Relaxed structures from a DFT study of these cases:
- an O vacancy with added H near the interface of amorphous SiO2 on amorphous InGaZnO4 (model 2)
- an O vacancy near the interface of amorphous SiO2 on amorphous InGaZnO4 (model 2)

They can include metastable forms and reference structures, such as a clean host or a free molecule. Learned potentials proposed many of the starting structures, and made any amorphous part.

A periodic cell (Ga20HIn20O149Si35Zn20, charge +1), relaxed in r2SCAN:
245
Lattice="11 0 0 0 11 0 0 0 26.7144" pbc="T T T"
In 0.033 8.998 0.003
O 6.991 1.392 0.131
In 8.44 5.721 0.094
O 3.569 9.06 0.149
Zn 9.067 1.148 0.194
O 7.301 3.878 0.527
Zn 10.784 3.499 0.583
O 6.754 6.853 0.737
Zn 5.847 0.063 0.805
O 6.779 9.41 0.9
O 9.764 10.505 0.913
Ga 2.569 10.517 1.107
Zn 2.675 7.573 1.222
O 9.781 7.742 1.233
Zn 2.402 2.552 1.654
O 3.971 6.267 1.679
O 4.253 0.083 1.782
O 9.64 2.398 1.78
O 1.451 9.187 1.805
O 1.076 4.063 2.015
O 9.082 5.283 2.11
O 1.667 0.867 2.194
In 8.543 9.153 2.156
Zn 10.642 0.678 2.376
Zn 10.716 6.518 2.359
In 7.867 3.327 2.592
In 5.732 6.668 2.579
O 3.692 3.398 2.745
O 1.496 6.84 2.926
In 2.842 5.248 3.161
O 7.456 7.699 3.449
O 9.066 10.755 3.426
Ga 4.598 10.311 3.46
O 6.748 5.071 3.647
Ga 1.639 8.59 3.629
In 0.027 3.557 3.728
O 3.551 8.816 3.706
Ga 7.61 0.911 3.787
Ga 8.48 5.966 3.826
O 6.406 10.432 3.75
Zn 4.497 2.426 4.09
Zn 1.834 0.788 4.29
O 0.08 1.609 4.298
O 9.146 4.068 4.403
O 4.423 6.292 4.403
O 10.049 6.748 4.406
O 3.854 0.649 4.516
O 0.899 10.003 4.613
O 1.533 4.608 5.028
Zn 6.909 8.837 5.065
Zn 9.944 0.06 5.189
Ga 5.703 5.178 5.32
Ga 3.723 7.754 5.449
O 8.344 1.347 5.519
O 4.486 3.696 5.545
O 1.786 7.777 5.52
H 6.442 1.233 5.782
O 5.034 9.104 5.931
In 0.23 6.321 6.092
O 6.636 6.749 6.11
O 8.357 9.615 6.11
Ga 2.698 3.642 6.171
O 2.348 1.787 6.296
In 9.005 3.23 6.356
O 6.989 4.221 6.408
Ga 1.026 9.464 6.451
In 4.113 0.117 6.585
O 6 1.089 6.63
O 10.915 10.983 6.908
O 3.973 6.728 7.032
O 9.514 5.302 7.098
Zn 7.91 0.373 7.315
O 10.876 3.043 7.334
Ga 7.708 5.804 7.313
O 2.608 9.844 7.297
Ga 0.832 1.484 7.413
O 10.838 8.308 7.436
Zn 6.214 2.866 7.542
Zn 5.586 7.803 7.459
Ga 9.025 8.817 7.603
O 2.84 4.134 7.912
O 8.09 2.266 8.117
O 1.047 6.082 8.143
Ga 2.963 5.994 8.367
O 8.153 7.39 8.355
O 4.298 0.62 8.649
Zn 10.929 4.517 8.634
O 8.358 10.111 8.798
Zn 3.282 2.514 8.915
O 5.399 8.767 9.037
O 1.598 1.457 9.076
O 7.155 5.212 9.059
O 5.349 3.059 9.181
Ga 0.632 7.805 9.223
In 3.497 9.682 9.215
O 2.536 7.721 9.545
Ga 8.595 2.683 9.84
O 4.154 5.779 9.824
Ga 8.673 6.162 9.82
Ga 5.634 4.686 9.996
O 0.496 9.565 10.037
Zn 9.816 10.552 10.046
O 9.47 4.378 10.13
O 9.949 1.486 10.166
O 10.286 7.066 10.213
In 6.979 8.936 10.342
In 5.145 1.295 10.537
Ga 0.673 1.991 10.55
O 3.543 2.572 10.899
O 1 3.812 10.855
O 7.35 2.16 11.119
O 3.481 10.574 11.103
Ga 3.675 7.068 11.164
O 7.844 7.104 11.185
O 6.079 10.619 11.342
O 8.705 9.725 11.529
Ga 2.681 3.913 11.704
O 5.869 4.746 11.813
In 1.539 10.11 11.766
Zn 10.549 4.669 11.923
O 5.283 7.869 11.877
O 0.883 1.092 12.125
O 2.964 5.678 12.261
In 9.633 7.943 12.256
O 2.677 8.255 12.284
In 7.629 0.409 12.443
Zn 6.927 3.385 12.693
O 10.756 6.304 12.838
In 6.676 6.418 12.812
In 4.359 9.617 12.825
Zn 1.439 7.039 13.203
O 0.284 9.054 13.317
O 6.155 1.825 13.471
O 2.559 3.423 13.472
O 8.082 4.751 13.52
O 10.329 3.469 13.612
O 8.996 0.747 13.841
O 8.147 7.597 13.84
O 2.43 10.467 13.819
In 0.925 2.098 13.924
O 5.594 10.468 14.216
In 3.456 5.076 14.295
O 5.264 6.227 14.43
Si 1.118 9.845 14.506
Si 9.168 4.114 14.579
Si 5.6 0.992 14.763
O 0.159 0.072 15.007
Si 9.514 0.005 15.147
O 2.154 6.508 15.091
O 4.144 1.54 15.227
O 8.936 9.525 15.334
O 8.277 3.052 15.423
Si 8.156 8.126 15.371
O 4.01 8.244 15.616
O 9.852 5.034 15.745
Si 5.285 7.244 15.73
O 1.627 2.456 15.767
O 6.592 8.147 15.822
O 1.412 8.91 15.78
O 6.593 1.169 16.046
Si 2.508 7.768 16.072
Si 3.159 2.407 16.153
O 3.869 3.984 16.172
O 9.188 0.82 16.491
Si 7.977 1.883 16.495
O 8.885 7.263 16.504
O 5.069 6.23 16.973
Si 9.402 5.854 17.076
Si 4.64 4.747 17.445
O 2.552 7.51 17.648
O 3.193 1.937 17.684
O 5.916 3.902 17.866
O 8.226 5.096 17.887
O 7.978 2.448 18.004
O 10.565 6.167 18.156
O 0.767 0.771 18.413
Si 7.403 3.86 18.514
O 3.628 4.828 18.672
Si 2.036 1.762 18.795
Si 2.576 7.914 19.217
O 1.413 3.181 19.252
O 9.884 9.766 19.253
O 2.992 9.451 19.473
Si 10.867 0.045 19.565
Si 10.855 6.538 19.716
O 1.127 7.525 19.792
O 2.902 1.077 19.986
O 3.648 7.039 20.033
O 7.388 3.903 20.121
Si 3.794 5.448 20.17
O 9.93 1.127 20.351
O 9.681 7.413 20.431
O 0.123 5.134 20.501
Si 2.562 10.601 20.542
Si 9.295 8.98 20.593
O 0.964 10.51 20.645
Si 1.261 3.982 20.651
O 5.255 5.233 20.748
O 7.701 9.048 20.947
O 2.649 4.733 21.048
Si 6.504 4.447 21.367
Si 9.402 0.579 21.793
O 0.987 2.846 21.77
O 9.821 9.964 21.834
O 7.78 0.536 21.898
O 3.191 10.473 21.998
O 5.902 3.217 22.223
Si 7.247 10.007 22.206
O 7.342 5.46 22.273
O 5.656 9.873 22.298
O 10.056 1.494 22.951
Si 4.417 10.606 23.014
Si 0.479 2.245 23.167
O 4.891 1.098 23.39
O 9.632 4.965 23.407
O 8.825 7.385 23.363
Si 8.274 5.862 23.525
Si 5.342 2.623 23.592
O 7.839 9.714 23.7
O 1.418 1.201 24.008
O 3.995 3.378 24.158
O 0.505 3.464 24.218
O 0.96 5.997 24.268
Si 8.882 8.657 24.361
O 3.937 9.922 24.39
Si 10.805 4.878 24.485
O 6.503 2.801 24.728
O 3.221 7.361 24.787
O 10.328 9.162 24.798
O 7.581 5.622 24.939
Si 2.078 6.37 25.374
O 5.593 8.259 25.441
Si 4.023 8.651 25.366
Si 1.248 1.26 25.629
Si 3.506 3.53 25.687
O 8.185 8.186 25.783
O 2.788 4.962 25.902
O 10.28 4.894 26.045
O 10.828 1.817 26.176
O 2.418 2.364 26.231
Si 6.403 2.87 26.346
O 1.576 10.813 26.267
Si 6.757 8.184 26.522
O 4.802 3.167 26.637
O 1.33 7.149 26.58

A periodic cell (Ga20HIn20O149Si35Zn20, charge +1), relaxed in r2SCAN:
245
Lattice="11 0 0 0 11 0 0 0 26.7144" pbc="T T T"
In 10.999 8.968 0.036
Zn 9.081 1.184 0.24
O 7.008 1.412 0.172
In 8.463 5.719 0.163
O 3.544 8.92 0.185
Zn 10.871 3.499 0.631
O 7.288 3.893 0.595
O 6.727 6.838 0.746
Zn 5.853 0.062 0.793
O 6.759 9.402 0.879
O 9.741 10.518 0.941
Ga 2.54 10.41 1.085
Zn 2.636 7.405 1.268
O 9.734 7.763 1.285
O 4.208 0.078 1.678
Zn 2.423 2.404 1.723
O 9.656 2.47 1.832
O 3.942 6.073 1.761
O 1.407 9.102 1.795
H 4.534 3.481 1.903
O 1.233 3.952 2.108
O 1.605 0.766 2.157
O 9.122 5.293 2.168
In 8.495 9.223 2.194
Zn 10.571 0.692 2.414
Zn 10.694 6.6 2.451
O 3.963 3.209 2.643
In 5.707 6.726 2.573
In 7.82 3.295 2.686
O 1.514 6.792 2.981
In 2.901 5.197 3.384
O 7.44 7.748 3.44
Ga 4.512 10.399 3.405
O 8.929 10.855 3.453
Ga 1.595 8.582 3.64
In 10.934 3.576 3.693
O 6.708 5.132 3.661
O 3.475 8.909 3.714
O 6.317 10.46 3.716
Ga 8.439 6.006 3.845
Ga 7.434 0.961 4.065
Zn 1.764 0.763 4.253
O 0.064 1.629 4.282
O 3.676 0.699 4.401
Zn 4.778 2.398 4.377
O 4.487 6.547 4.385
O 10 6.805 4.44
O 9.093 4.104 4.456
O 0.78 9.984 4.6
O 1.376 4.653 5.05
Zn 9.949 0.058 5.149
O 4.114 4.089 5.145
Zn 6.89 8.879 5.056
Ga 5.638 5.346 5.335
O 1.773 7.82 5.545
Ga 3.708 7.908 5.47
O 8.436 1.378 5.635
O 5.688 1.591 5.928
O 5.046 9.208 5.958
In 0.182 6.355 6.117
O 6.676 6.871 6.111
O 8.361 9.633 6.102
Ga 2.571 3.704 6.173
O 2.331 1.866 6.316
In 8.982 3.308 6.417
O 6.825 4.327 6.429
In 4.182 0.235 6.477
Ga 1.016 9.503 6.452
O 10.901 0.02 6.92
O 4.005 6.783 6.996
O 9.458 5.34 7.13
O 2.632 9.946 7.217
Zn 8.148 0.433 7.333
Ga 7.652 5.849 7.335
Ga 0.834 1.512 7.42
Zn 6.157 2.744 7.392
O 10.866 3.076 7.403
O 10.833 8.332 7.44
Zn 5.605 7.885 7.45
Ga 9.013 8.827 7.597
O 2.896 4.19 7.886
O 8.03 2.301 8.121
O 1.057 6.095 8.133
Ga 2.99 6.055 8.337
O 8.136 7.437 8.401
O 4.44 0.644 8.555
Zn 0.001 4.526 8.724
O 8.387 10.146 8.793
Zn 3.328 2.548 8.865
O 1.658 1.467 9.066
O 5.397 3.075 9.101
O 7.18 5.239 9.08
O 5.396 8.766 9.065
In 3.525 9.746 9.126
Ga 0.644 7.826 9.213
O 2.556 7.764 9.489
Ga 8.588 2.704 9.84
O 4.178 5.807 9.796
Ga 8.698 6.169 9.823
Ga 5.645 4.684 9.96
O 0.491 9.579 10.03
O 9.968 1.512 10.105
Zn 9.819 10.57 10.072
O 9.475 4.381 10.161
O 10.318 7.058 10.21
In 6.994 8.921 10.345
In 5.212 1.333 10.468
Ga 0.694 2.004 10.515
O 1.02 3.837 10.805
O 3.607 2.622 10.852
O 3.489 10.613 11.026
O 7.355 2.147 11.116
Ga 3.719 7.096 11.13
O 7.884 7.104 11.204
O 6.075 10.63 11.326
O 8.704 9.727 11.534
Ga 2.712 3.94 11.662
In 1.569 10.128 11.727
O 5.888 4.751 11.785
Zn 10.566 4.672 11.932
O 5.326 7.883 11.865
O 0.889 1.109 12.092
O 2.996 5.702 12.236
O 2.718 8.283 12.239
In 9.659 7.944 12.26
In 7.603 0.391 12.474
Zn 6.931 3.393 12.679
O 10.799 6.311 12.835
In 6.698 6.414 12.809
In 4.398 9.663 12.75
Zn 1.485 7.059 13.169
O 0.323 9.06 13.29
O 2.57 3.439 13.428
O 6.172 1.848 13.49
O 8.091 4.743 13.527
O 10.342 3.469 13.609
O 9.001 0.728 13.841
O 8.18 7.582 13.85
O 2.455 10.494 13.776
In 0.949 2.103 13.898
O 5.628 10.481 14.18
In 3.469 5.078 14.278
O 5.28 6.227 14.425
Si 1.153 9.859 14.476
Si 9.178 4.104 14.582
Si 5.619 0.995 14.767
O 0.183 0.077 14.983
O 2.184 6.523 15.075
Si 9.539 10.993 15.144
O 4.158 1.524 15.237
O 8.978 9.507 15.341
O 8.296 3.036 15.427
Si 8.186 8.112 15.38
O 4.043 8.247 15.636
O 1.648 2.467 15.74
Si 5.308 7.238 15.731
O 9.859 5.021 15.753
O 6.619 8.139 15.823
O 1.456 8.932 15.754
O 6.612 1.152 16.052
Si 2.534 7.778 16.066
Si 3.171 2.402 16.151
O 3.888 3.975 16.164
O 9.21 0.806 16.491
Si 7.997 1.868 16.5
O 8.901 7.248 16.523
O 5.09 6.216 16.97
Si 9.414 5.836 17.09
Si 4.658 4.734 17.442
O 2.549 7.52 17.645
O 3.183 1.928 17.681
O 5.931 3.887 17.872
O 8.241 5.077 17.908
O 7.993 2.431 18.01
O 10.58 6.143 18.169
O 0.773 0.746 18.43
Si 7.414 3.839 18.528
O 3.642 4.804 18.668
Si 2.042 1.739 18.805
Si 2.588 7.893 19.223
O 1.413 3.152 19.272
O 9.9 9.739 19.273
O 3.003 9.426 19.507
Si 10.878 0.023 19.588
Si 10.867 6.512 19.73
O 1.145 7.491 19.807
O 2.92 1.054 19.987
O 3.669 7.011 20.021
O 7.388 3.874 20.139
Si 3.801 5.418 20.169
O 9.932 1.099 20.372
O 9.693 7.387 20.446
O 0.122 5.106 20.518
Si 9.303 8.953 20.609
Si 2.578 10.586 20.566
Si 1.262 3.957 20.669
O 0.979 10.501 20.672
O 5.252 5.186 20.77
O 2.651 4.714 21.048
O 7.708 9.019 20.963
Si 6.497 4.396 21.392
Si 9.406 0.547 21.813
O 0.995 2.827 21.797
O 7.783 0.5 21.923
O 9.83 9.933 21.851
O 3.21 10.481 22.025
O 5.898 3.154 22.239
Si 7.251 9.97 22.227
O 7.316 5.396 22.331
O 5.659 9.831 22.336
O 10.061 1.463 22.97
Si 4.423 10.563 23.062
Si 0.484 2.215 23.19
O 9.608 4.899 23.449
O 8.815 7.327 23.386
O 4.926 1.041 23.474
Si 5.357 2.579 23.626
Si 8.259 5.807 23.573
O 7.852 9.671 23.714
O 1.42 1.171 24.031
O 4.006 3.329 24.188
O 0.502 3.423 24.253
O 0.936 5.955 24.27
Si 8.884 8.607 24.376
O 3.914 9.862 24.422
Si 10.791 4.831 24.517
O 6.51 2.804 24.764
O 3.209 7.294 24.786
O 10.332 9.104 24.817
O 7.594 5.585 25.004
Si 2.052 6.323 25.378
O 5.585 8.212 25.436
Si 4.006 8.577 25.386
Si 1.261 1.214 25.655
Si 3.498 3.491 25.707
O 8.184 8.15 25.8
O 2.757 4.908 25.907
O 10.291 4.856 26.087
O 10.866 1.801 26.239
O 1.569 10.742 26.246
O 2.457 2.295 26.258
Si 6.427 2.889 26.381
Si 6.748 8.162 26.521
O 1.306 7.086 26.591
O 4.812 3.196 26.683

A periodic cell (Ga20HIn20O149Si35Zn20, charge +1), relaxed in r2SCAN:
245
Lattice="11 0 0 0 11 0 0 0 26.7144" pbc="T T T"
O 3.71 9.136 0.05
O 7.617 3 0.067
In 8.267 5.22 0.109
In 10.884 9.228 0.111
Zn 9.124 1.594 0.342
Zn 5.233 10.369 0.541
O 6.715 6.527 0.708
Zn 10.872 3.716 0.764
O 6.62 9.119 0.933
O 9.548 10.832 0.958
Zn 2.652 7.699 1.225
Ga 2.387 10.735 1.29
O 9.801 8.189 1.539
O 3.94 6.386 1.689
Zn 2.493 2.644 1.781
O 1.459 9.271 1.828
O 4.114 0.116 1.857
O 9.619 2.648 2.046
O 9.15 5.408 2.029
O 1.176 4.155 2.116
O 1.54 1.061 2.284
In 8.322 9.416 2.286
Zn 10.652 6.733 2.376
Zn 10.48 0.847 2.552
In 5.723 6.667 2.598
O 3.788 3.478 2.848
O 1.469 6.927 2.928
In 7.766 3.023 3.213
In 2.833 5.332 3.181
O 7.428 7.662 3.442
Ga 4.567 10.324 3.498
O 8.939 10.913 3.613
O 6.76 5.054 3.65
Ga 1.617 8.643 3.672
O 3.525 8.83 3.742
O 6.391 10.294 3.702
In 0.02 3.665 3.784
Ga 8.487 5.963 3.758
Zn 4.743 2.46 4.12
Zn 1.888 0.919 4.409
O 0.135 1.731 4.4
O 4.439 6.3 4.417
O 10.037 6.728 4.426
O 3.888 0.708 4.525
O 9.139 4.12 4.501
Ga 7.364 0.659 4.598
O 0.932 10.085 4.648
O 1.556 4.686 5.068
Zn 6.905 8.648 5.123
Zn 10.099 0.145 5.225
Ga 5.728 5.196 5.348
Ga 3.717 7.766 5.458
O 4.548 3.702 5.637
O 1.781 7.819 5.552
O 8.662 1.415 5.756
O 5.06 9.064 5.939
In 0.214 6.369 6.139
O 6.638 6.772 6.135
O 8.28 9.632 6.091
O 6.198 1.012 6.225
Ga 2.732 3.694 6.181
O 2.369 1.857 6.307
O 7.041 4.26 6.41
In 4.334 0.089 6.546
In 9.096 3.322 6.535
Ga 1.094 9.507 6.489
O 0.004 0.003 6.983
O 3.983 6.721 7.02
O 9.545 5.368 7.165
Zn 6.175 2.751 7.303
Ga 7.733 5.841 7.328
O 2.713 9.904 7.261
Zn 7.902 0.473 7.398
O 10.845 8.352 7.429
Ga 0.904 1.52 7.456
O 10.94 3.08 7.517
Zn 5.571 7.791 7.502
Ga 9.025 8.882 7.575
O 2.8 4.17 7.941
O 8.043 2.338 8.19
O 1.074 6.142 8.18
Ga 2.983 6.03 8.375
O 8.174 7.455 8.364
O 4.455 0.646 8.589
Zn 0.158 4.512 8.828
O 8.379 10.164 8.797
Zn 3.363 2.54 8.876
O 5.401 3.094 9.02
O 1.712 1.434 9.107
O 7.207 5.263 9.065
O 5.419 8.787 9.053
Ga 0.659 7.847 9.22
In 3.537 9.749 9.189
O 2.58 7.772 9.536
O 4.209 5.811 9.795
Ga 8.729 6.189 9.809
Ga 8.619 2.729 9.877
Ga 5.672 4.678 9.928
O 0.514 9.601 10.021
Zn 9.834 10.585 10.053
O 9.981 1.522 10.165
O 9.495 4.407 10.2
O 10.332 7.092 10.225
In 7.026 8.946 10.323
In 5.284 1.361 10.453
Ga 0.715 1.99 10.526
O 1.044 3.837 10.784
O 3.688 2.649 10.855
O 7.359 2.156 11.13
Ga 3.73 7.1 11.132
O 3.501 10.621 11.069
O 7.894 7.126 11.181
O 6.097 10.636 11.321
O 8.729 9.743 11.532
Ga 2.736 3.929 11.65
In 1.578 10.124 11.738
O 5.916 4.749 11.757
Zn 10.559 4.668 11.942
O 5.332 7.886 11.867
O 0.927 1.113 12.107
O 3.009 5.691 12.22
In 9.672 7.953 12.251
O 2.728 8.276 12.262
In 7.624 0.391 12.477
Zn 6.926 3.396 12.692
O 10.797 6.309 12.838
In 6.713 6.418 12.777
In 4.409 9.659 12.765
Zn 1.494 7.03 13.135
O 0.318 9.076 13.279
O 2.578 3.423 13.415
O 6.179 1.846 13.503
O 8.103 4.741 13.52
O 10.358 3.465 13.61
O 9.024 0.74 13.842
O 8.189 7.58 13.835
O 2.465 10.488 13.795
In 0.961 2.096 13.907
O 5.646 10.473 14.188
In 3.499 5.053 14.25
O 5.306 6.2 14.406
Si 1.157 9.849 14.473
Si 9.186 4.098 14.574
Si 5.63 0.985 14.774
O 0.194 0.062 15.002
O 2.191 6.485 15.019
Si 9.551 10.993 15.142
O 4.168 1.505 15.257
O 8.967 9.515 15.327
O 8.301 3.026 15.412
Si 8.196 8.111 15.363
O 4.05 8.212 15.606
Si 5.325 7.214 15.709
O 1.455 8.892 15.732
O 1.655 2.448 15.751
O 9.861 5.012 15.751
O 6.631 8.119 15.815
Si 2.536 7.734 16.006
O 6.625 1.141 16.058
Si 3.177 2.386 16.162
O 3.882 3.963 16.152
O 9.224 0.803 16.493
Si 8.01 1.862 16.488
O 8.939 7.264 16.504
O 5.118 6.194 16.95
Si 9.39 5.832 17.073
Si 4.65 4.725 17.423
O 2.532 7.415 17.573
O 3.19 1.926 17.701
O 8.16 5.099 17.829
O 5.892 3.84 17.872
O 8.009 2.444 17.993
O 10.518 6.081 18.204
O 0.754 0.782 18.427
Si 7.394 3.843 18.484
O 3.624 4.842 18.637
Si 2.047 1.74 18.822
Si 2.541 7.891 19.115
O 1.455 3.164 19.301
O 2.937 9.444 19.295
O 9.849 9.762 19.275
Si 10.851 0.033 19.562
Si 10.858 6.508 19.734
O 1.099 7.532 19.717
O 2.896 1.01 20.008
O 3.606 7.071 19.988
O 7.4 3.9 20.095
Si 3.82 5.489 20.118
O 9.957 1.11 20.401
O 9.706 7.392 20.479
Si 2.538 10.502 20.463
O 0.199 5.138 20.555
O 5.328 5.376 20.614
Si 9.324 8.961 20.63
O 0.947 10.436 20.606
Si 1.338 3.983 20.691
O 2.742 4.73 21.049
O 7.736 9.028 20.995
Si 6.458 4.461 21.284
O 1.081 2.851 21.821
Si 9.47 0.556 21.853
O 9.854 9.933 21.886
O 3.156 10.172 21.898
O 7.852 0.522 22.006
O 5.652 3.252 22.001
O 5.692 9.966 22.198
Si 7.285 9.995 22.241
O 7.29 5.36 22.306
Si 4.364 10.544 22.872
O 10.139 1.486 22.99
O 4.525 1.13 23.087
Si 0.541 2.273 23.216
Si 5.094 2.601 23.341
O 9.577 4.894 23.454
O 8.743 7.294 23.452
Si 8.203 5.76 23.57
O 7.762 9.629 23.767
O 1.451 1.261 24.122
O 3.881 3.424 24.08
O 0.542 3.517 24.236
O 0.864 6.061 24.311
O 4.123 9.876 24.317
O 6.35 2.57 24.392
Si 8.822 8.575 24.446
Si 10.768 4.887 24.519
O 3.134 7.414 24.718
O 10.239 9.171 24.874
O 7.463 5.434 24.951
Si 4.087 8.585 25.28
H 6.455 0.461 25.441
Si 2.001 6.459 25.388
O 5.604 8.013 25.417
Si 3.512 3.644 25.64
Si 1.296 1.406 25.741
O 2.765 5.052 25.877
O 8.187 8.043 25.866
Si 6.265 2.577 25.999
O 10.235 4.893 26.072
O 6.117 0.881 26.249
O 2.539 2.441 26.293
O 10.945 2.048 26.351
O 1.545 10.927 26.363
O 4.925 3.376 26.47
Si 6.747 7.895 26.546
O 1.306 7.264 26.6

A periodic cell (Ga20HIn20O149Si35Zn20, net moment 1 μB), relaxed in r2SCAN:
245
Lattice="11 0 0 0 11 0 0 0 26.7144" pbc="T T T"
In 10.994 8.959 0.032
Zn 9.076 1.173 0.238
O 6.996 1.404 0.15
In 8.465 5.72 0.172
O 3.539 8.917 0.174
Zn 10.863 3.486 0.634
O 7.282 3.891 0.581
O 6.724 6.838 0.735
Zn 5.85 0.062 0.806
O 6.759 9.403 0.871
O 9.739 10.502 0.93
Ga 2.532 10.41 1.082
Zn 2.63 7.403 1.271
O 9.724 7.737 1.261
O 4.2 0.076 1.672
Zn 2.416 2.403 1.742
O 9.63 2.442 1.793
O 3.943 6.074 1.754
O 1.399 9.098 1.782
H 4.536 3.479 1.898
O 1.598 0.76 2.147
O 1.215 3.942 2.09
O 9.11 5.278 2.165
In 8.498 9.21 2.192
Zn 10.563 0.694 2.416
Zn 10.686 6.588 2.453
O 3.968 3.204 2.638
In 5.703 6.735 2.575
In 7.827 3.291 2.682
O 1.51 6.792 2.972
In 2.91 5.201 3.388
O 7.438 7.747 3.436
Ga 4.506 10.394 3.403
O 8.929 10.847 3.445
Ga 1.588 8.582 3.637
In 10.957 3.592 3.725
O 6.701 5.132 3.659
O 3.471 8.902 3.698
O 6.314 10.458 3.7
Ga 8.432 5.997 3.85
Ga 7.432 0.959 4.048
Zn 1.759 0.766 4.26
O 0.054 1.628 4.265
O 3.675 0.699 4.394
Zn 4.79 2.389 4.376
O 4.483 6.543 4.389
O 9.994 6.805 4.431
O 9.089 4.102 4.451
O 0.774 9.987 4.594
Zn 9.943 0.056 5.149
O 1.395 4.659 5.053
Zn 6.884 8.875 5.053
O 4.133 4.077 5.152
Ga 5.641 5.34 5.338
O 1.773 7.827 5.537
Ga 3.703 7.905 5.47
O 8.429 1.369 5.624
O 5.689 1.582 5.938
O 5.043 9.204 5.949
In 0.187 6.358 6.112
O 6.675 6.866 6.117
O 8.352 9.632 6.103
Ga 2.585 3.697 6.173
O 2.323 1.858 6.309
In 8.966 3.299 6.41
O 6.831 4.321 6.438
In 4.176 0.232 6.478
Ga 1.014 9.503 6.45
O 10.898 0.018 6.918
O 3.997 6.785 7.004
O 9.459 5.334 7.146
O 2.629 9.942 7.219
Zn 8.111 0.426 7.321
Ga 7.65 5.846 7.346
Ga 0.83 1.51 7.422
Zn 6.144 2.742 7.402
O 10.852 3.066 7.391
O 10.833 8.33 7.443
Zn 5.598 7.885 7.452
Ga 9.014 8.826 7.596
O 2.904 4.181 7.889
O 8.023 2.291 8.122
O 1.06 6.099 8.15
Ga 2.991 6.043 8.345
O 8.138 7.439 8.409
O 4.43 0.649 8.56
Zn 10.954 4.544 8.677
O 8.385 10.148 8.791
Zn 3.329 2.542 8.874
O 1.65 1.471 9.071
O 5.402 3.071 9.119
O 7.177 5.243 9.096
O 5.397 8.774 9.066
In 3.519 9.746 9.13
Ga 0.65 7.822 9.219
O 2.565 7.761 9.511
Ga 8.59 2.708 9.834
O 4.175 5.798 9.808
Ga 8.698 6.176 9.832
Ga 5.644 4.681 9.974
O 0.509 9.582 10.028
Zn 9.837 10.57 10.048
O 9.965 1.514 10.115
O 9.478 4.386 10.162
O 10.32 7.068 10.226
In 7.008 8.932 10.332
In 5.203 1.32 10.477
Ga 0.689 2.013 10.522
O 1.021 3.833 10.844
O 3.603 2.62 10.864
O 3.5 10.622 11.035
O 7.367 2.16 11.126
Ga 3.71 7.106 11.127
O 7.886 7.112 11.214
O 6.091 10.627 11.346
O 8.728 9.738 11.531
Ga 2.716 3.945 11.67
In 1.576 10.134 11.734
O 5.878 4.753 11.805
Zn 10.57 4.685 11.93
O 5.321 7.877 11.872
O 0.882 1.109 12.1
O 2.988 5.713 12.243
In 9.664 7.952 12.262
O 2.719 8.294 12.257
In 7.648 0.412 12.445
Zn 6.925 3.393 12.686
In 4.415 9.668 12.747
In 6.696 6.423 12.81
O 10.792 6.314 12.857
Zn 1.48 7.067 13.168
O 0.325 9.066 13.311
O 2.59 3.444 13.443
O 6.197 1.831 13.499
O 8.083 4.743 13.549
O 10.341 3.467 13.619
O 2.454 10.513 13.79
O 8.997 0.727 13.869
In 0.962 2.112 13.895
O 8.178 7.593 13.861
O 5.604 10.468 14.219
In 3.482 5.098 14.271
O 5.291 6.242 14.445
Si 1.158 9.869 14.488
Si 9.179 4.101 14.589
Si 5.627 0.987 14.773
O 0.186 0.081 15.007
O 2.19 6.531 15.085
O 4.173 1.547 15.237
Si 9.545 10.993 15.163
O 8.3 3.038 15.448
Si 8.19 8.116 15.39
O 8.991 9.505 15.372
O 1.652 2.472 15.746
Si 5.317 7.25 15.75
O 4.049 8.254 15.668
O 9.866 5.016 15.762
O 1.466 8.945 15.771
O 6.628 8.149 15.85
O 6.613 1.147 16.067
Si 3.179 2.417 16.145
Si 2.537 7.784 16.074
O 3.891 3.991 16.17
O 9.213 0.804 16.513
Si 7.998 1.863 16.509
O 8.901 7.242 16.532
O 5.104 6.226 16.992
Si 9.42 5.832 17.093
Si 4.663 4.743 17.445
O 3.193 1.938 17.677
O 2.541 7.511 17.655
O 5.932 3.891 17.88
O 8.252 5.073 17.921
O 7.989 2.426 18.023
O 10.588 6.142 18.171
O 0.78 0.749 18.42
Si 7.416 3.838 18.533
O 3.645 4.809 18.672
Si 2.048 1.745 18.793
Si 2.586 7.892 19.227
O 1.415 3.156 19.265
O 9.908 9.739 19.26
O 3.004 9.426 19.504
Si 10.882 0.026 19.574
Si 10.869 6.511 19.73
O 1.145 7.494 19.82
O 2.923 1.057 19.977
O 3.666 7.013 20.031
O 7.388 3.875 20.145
Si 3.802 5.42 20.173
O 9.932 1.1 20.355
O 9.692 7.389 20.439
O 0.124 5.106 20.519
Si 9.305 8.955 20.597
Si 2.58 10.591 20.558
Si 1.264 3.954 20.665
O 0.981 10.507 20.662
O 5.252 5.192 20.775
O 7.709 9.024 20.945
O 2.652 4.711 21.049
Si 6.495 4.395 21.395
Si 9.405 0.55 21.797
O 0.996 2.817 21.784
O 9.832 9.938 21.835
O 7.782 0.503 21.899
O 3.212 10.485 22.015
O 5.888 3.148 22.23
Si 7.252 9.973 22.212
O 7.311 5.392 22.337
O 5.66 9.831 22.32
O 10.056 1.466 22.953
Si 4.425 10.56 23.055
Si 0.483 2.212 23.182
O 9.611 4.907 23.44
O 8.804 7.334 23.371
O 4.931 1.036 23.466
Si 5.353 2.576 23.621
Si 8.261 5.811 23.574
O 7.859 9.681 23.695
O 1.416 1.165 24.017
O 3.998 3.322 24.176
O 0.503 3.426 24.232
O 0.936 5.953 24.261
Si 8.882 8.61 24.367
O 3.912 9.853 24.407
Si 10.791 4.83 24.514
O 6.508 2.81 24.752
O 3.21 7.29 24.772
O 10.334 9.096 24.803
O 7.602 5.592 25.004
Si 2.054 6.319 25.37
O 5.584 8.212 25.425
Si 4.004 8.572 25.381
Si 1.258 1.207 25.645
Si 3.492 3.482 25.698
O 8.175 8.164 25.783
O 2.759 4.904 25.891
O 10.289 4.846 26.078
O 10.86 1.794 26.211
O 2.453 2.289 26.24
O 1.571 10.736 26.231
Si 6.423 2.884 26.373
Si 6.745 8.164 26.516
O 1.308 7.083 26.58
O 4.808 3.19 26.667
